Relaxed structures from a DFT study of these cases:
- B in place of one N atom in the top plane of the TiN(100) surface
- B in place of one N atom 2.1 Å below the TiN(100) surface
- B in place of one N atom 4.3 Å below the TiN(100) surface

They can include metastable forms, forms that only their symmetry keeps from distorting, and reference structures, such as a clean host or a free molecule. Many lattices were held, and may come from another functional. Learned potentials proposed many of the starting structures, and made any amorphous part.

A slab (1 B, 47 N and 48 Ti atoms), relaxed in rev-vdW-DF2 with the first 32 atoms held:
96
Lattice="8.4645 0 0 0 8.4645 0 0 0 24.1" pbc="T T F"
N 0 0 5.5
Ti 2.116 0 5.5
N 4.232 0 5.5
Ti 6.348 0 5.5
Ti 0 2.116 5.5
N 2.116 2.116 5.5
Ti 4.232 2.116 5.5
N 6.348 2.116 5.5
N 0 4.232 5.5
Ti 2.116 4.232 5.5
N 4.232 4.232 5.5
Ti 6.348 4.232 5.5
Ti 0 6.348 5.5
N 2.116 6.348 5.5
Ti 4.232 6.348 5.5
N 6.348 6.348 5.5
Ti 0 0 7.616
N 2.116 0 7.616
Ti 4.232 0 7.616
N 6.348 0 7.616
N 0 2.116 7.616
Ti 2.116 2.116 7.616
N 4.232 2.116 7.616
Ti 6.348 2.116 7.616
Ti 0 4.232 7.616
N 2.116 4.232 7.616
Ti 4.232 4.232 7.616
N 6.348 4.232 7.616
N 0 6.348 7.616
Ti 2.116 6.348 7.616
N 4.232 6.348 7.616
Ti 6.348 6.348 7.616
Ti 2.117 0.001 9.723
Ti 6.347 0.001 9.723
Ti 0 2.116 9.72
N 2.115 2.116 9.736
Ti 4.232 2.116 9.722
N 6.349 2.116 9.736
N 0 4.233 9.735
Ti 2.117 4.231 9.723
N 4.232 4.233 9.736
Ti 6.347 4.231 9.723
Ti 0 6.348 9.716
N 2.115 6.348 9.735
Ti 4.232 6.348 9.72
N 6.349 6.348 9.735
N 0 8.463 9.735
N 4.232 8.464 9.736
N 2.117 0.001 11.813
N 6.347 0.001 11.813
N 0 2.116 11.814
N 4.232 2.116 11.808
N 2.117 4.231 11.813
N 6.347 4.231 11.813
N 0 6.348 11.822
N 4.232 6.348 11.814
Ti 4.232 0.001 11.859
Ti 2.117 2.116 11.859
Ti 6.347 2.116 11.859
Ti 0 4.236 11.863
Ti 4.232 4.231 11.859
Ti 2.112 6.348 11.863
Ti 6.352 6.348 11.863
Ti 0 8.46 11.863
Ti 0 2.116 13.906
Ti 4.232 2.116 13.898
Ti 2.109 4.239 13.91
Ti 6.355 4.239 13.91
Ti 0 6.348 13.93
Ti 4.232 6.348 13.906
Ti 2.109 8.457 13.91
Ti 6.355 8.457 13.91
N 0 0.001 13.976
N 2.115 2.116 13.964
N 6.349 2.116 13.964
N 0 4.231 13.976
N 4.232 4.233 13.964
N 2.117 6.348 13.976
N 6.347 6.348 13.976
N 4.232 8.463 13.964
Ti 4.232 0.001 15.936
Ti 2.117 2.115 15.936
Ti 6.346 2.116 15.936
Ti 4.231 4.23 15.936
Ti -0.001 0.035 15.966
Ti 0 4.197 15.966
Ti 2.151 6.348 15.966
Ti 6.313 6.348 15.966
N 2.138 0.022 16.081
N 6.325 0.022 16.081
N 0 2.116 16.122
N 4.232 2.116 16.098
N 2.138 4.209 16.081
N 6.325 4.209 16.081
N 4.232 6.348 16.122
B 0 6.348 16.295

A slab (1 B, 47 N and 48 Ti atoms), relaxed in rev-vdW-DF2 with the first 32 atoms held:
96
Lattice="8.4645 0 0 0 8.4645 0 0 0 24.1" pbc="T T F"
N 0 0 5.5
Ti 2.116 0 5.5
N 4.232 0 5.5
Ti 6.348 0 5.5
Ti 0 2.116 5.5
N 2.116 2.116 5.5
Ti 4.232 2.116 5.5
N 6.348 2.116 5.5
N 0 4.232 5.5
Ti 2.116 4.232 5.5
N 4.232 4.232 5.5
Ti 6.348 4.232 5.5
Ti 0 6.348 5.5
N 2.116 6.348 5.5
Ti 4.232 6.348 5.5
N 6.348 6.348 5.5
Ti 0 0 7.616
N 2.116 0 7.616
Ti 4.232 0 7.616
N 6.348 0 7.616
N 0 2.116 7.616
Ti 2.116 2.116 7.616
N 4.232 2.116 7.616
Ti 6.348 2.116 7.616
Ti 0 4.232 7.616
N 2.116 4.232 7.616
Ti 4.232 4.232 7.616
N 6.348 4.232 7.616
N 0 6.348 7.616
Ti 2.116 6.348 7.616
N 4.232 6.348 7.616
Ti 6.348 6.348 7.616
N 0 0 9.74
Ti 2.116 0.003 9.726
N 4.232 0 9.74
Ti 6.348 0 9.722
Ti -0.001 2.116 9.722
N 2.116 2.116 9.737
Ti 4.232 2.116 9.722
N 6.348 2.116 9.739
N 0 4.232 9.74
Ti 2.116 4.229 9.726
N 4.232 4.232 9.74
Ti 6.348 4.232 9.722
N 2.116 6.348 9.713
Ti 4.235 6.348 9.726
N 6.348 6.348 9.737
Ti 8.461 6.348 9.726
N 2.116 0.004 11.816
N 6.348 0 11.814
N 0 2.116 11.814
N 4.232 2.116 11.814
N 2.116 4.227 11.816
N 6.348 4.232 11.814
Ti 2.116 6.348 11.832
N 4.236 6.348 11.816
N 8.46 6.348 11.816
Ti 4.234 0.002 11.867
Ti 8.462 0.002 11.867
Ti 2.116 2.116 11.86
Ti 6.348 2.116 11.868
Ti 4.234 4.23 11.867
Ti 8.462 4.23 11.867
Ti 6.348 6.348 11.86
Ti 2.116 0.009 13.917
Ti 6.348 0.003 13.917
Ti 4.235 2.115 13.917
Ti 8.461 2.115 13.917
Ti 2.116 4.223 13.917
Ti 6.348 4.228 13.917
Ti 4.241 6.348 13.917
Ti 8.455 6.348 13.917
N 4.239 0.007 13.977
N 8.457 0.007 13.977
N 2.116 2.116 13.986
N 6.348 2.116 13.976
N 4.239 4.224 13.977
N 8.457 4.224 13.977
B 2.116 6.348 13.996
N 6.348 6.348 13.986
Ti 2.115 2.116 15.959
Ti 6.348 2.116 15.95
Ti 0.001 4.233 15.954
Ti 4.23 4.233 15.953
Ti 6.348 6.347 15.959
Ti 0.001 8.463 15.954
Ti 4.23 8.463 15.953
N 2.116 0.01 16.141
N 6.348 0.001 16.119
N 4.233 2.115 16.119
N 8.462 2.115 16.12
N 2.115 4.221 16.141
N 6.348 4.23 16.12
Ti 2.115 6.348 16.059
N 4.243 6.348 16.141
N 8.453 6.348 16.141

A slab (1 B, 47 N and 48 Ti atoms), relaxed in rev-vdW-DF2 with the first 32 atoms held:
96
Lattice="8.4645 0 0 0 8.4645 0 0 0 24.1" pbc="T T F"
N 0 0 5.5
Ti 2.116 0 5.5
N 4.232 0 5.5
Ti 6.348 0 5.5
Ti 0 2.116 5.5
N 2.116 2.116 5.5
Ti 4.232 2.116 5.5
N 6.348 2.116 5.5
N 0 4.232 5.5
Ti 2.116 4.232 5.5
N 4.232 4.232 5.5
Ti 6.348 4.232 5.5
Ti 0 6.348 5.5
N 2.116 6.348 5.5
Ti 4.232 6.348 5.5
N 6.348 6.348 5.5
Ti 0 0 7.616
N 2.116 0 7.616
Ti 4.232 0 7.616
N 6.348 0 7.616
N 0 2.116 7.616
Ti 2.116 2.116 7.616
N 4.232 2.116 7.616
Ti 6.348 2.116 7.616
Ti 0 4.232 7.616
N 2.116 4.232 7.616
Ti 4.232 4.232 7.616
N 6.348 4.232 7.616
N 0 6.348 7.616
Ti 2.116 6.348 7.616
N 4.232 6.348 7.616
Ti 6.348 6.348 7.616
N 0 0.001 9.742
Ti 0 2.116 9.722
N 2.111 2.116 9.734
Ti 4.232 2.116 9.728
N 6.353 2.116 9.734
N 0 4.231 9.742
Ti 2.111 4.237 9.721
N 4.232 4.237 9.734
Ti 6.353 4.237 9.721
Ti 0 6.348 9.721
N 2.117 6.348 9.742
Ti 4.232 6.348 9.722
N 6.347 6.348 9.742
Ti 2.111 8.459 9.721
N 4.232 8.459 9.734
Ti 6.353 8.459 9.722
N 0 2.116 11.821
B 4.232 2.116 11.846
N 2.108 4.24 11.826
N 6.356 4.24 11.826
N 0 6.348 11.823
N 4.232 6.348 11.821
N 2.108 8.456 11.826
N 6.356 8.456 11.826
Ti 2.105 2.116 11.874
Ti 6.359 2.116 11.874
Ti 0 4.232 11.876
Ti 4.232 4.243 11.874
Ti 2.115 6.348 11.876
Ti 6.349 6.348 11.876
Ti 0 8.464 11.876
Ti 4.232 8.453 11.874
Ti -0.001 2.116 13.936
Ti 2.111 4.236 13.931
Ti 6.352 4.236 13.931
Ti -0.001 6.348 13.926
Ti 4.232 6.348 13.936
Ti 2.111 8.46 13.931
Ti 6.352 8.46 13.931
N 2.112 2.116 13.989
Ti 4.232 2.116 13.98
N 6.352 2.116 13.989
N -0.001 4.232 13.979
N 4.232 4.236 13.989
N 2.115 6.348 13.979
N 6.348 6.348 13.979
N -0.001 8.463 13.979
N 4.232 8.46 13.989
Ti 2.112 2.115 15.968
Ti 6.352 2.115 15.968
Ti -0.001 4.233 15.955
Ti 4.232 4.236 15.968
Ti 2.113 6.348 15.955
Ti 6.35 6.348 15.955
Ti -0.001 8.462 15.955
Ti 4.232 8.46 15.968
N -0.001 2.116 16.129
N 2.114 4.233 16.128
N 6.349 4.233 16.128
N -0.001 6.348 16.125
N 4.232 6.348 16.129
N 2.114 8.462 16.128
N 6.349 8.462 16.128
N 4.232 2.116 16.156
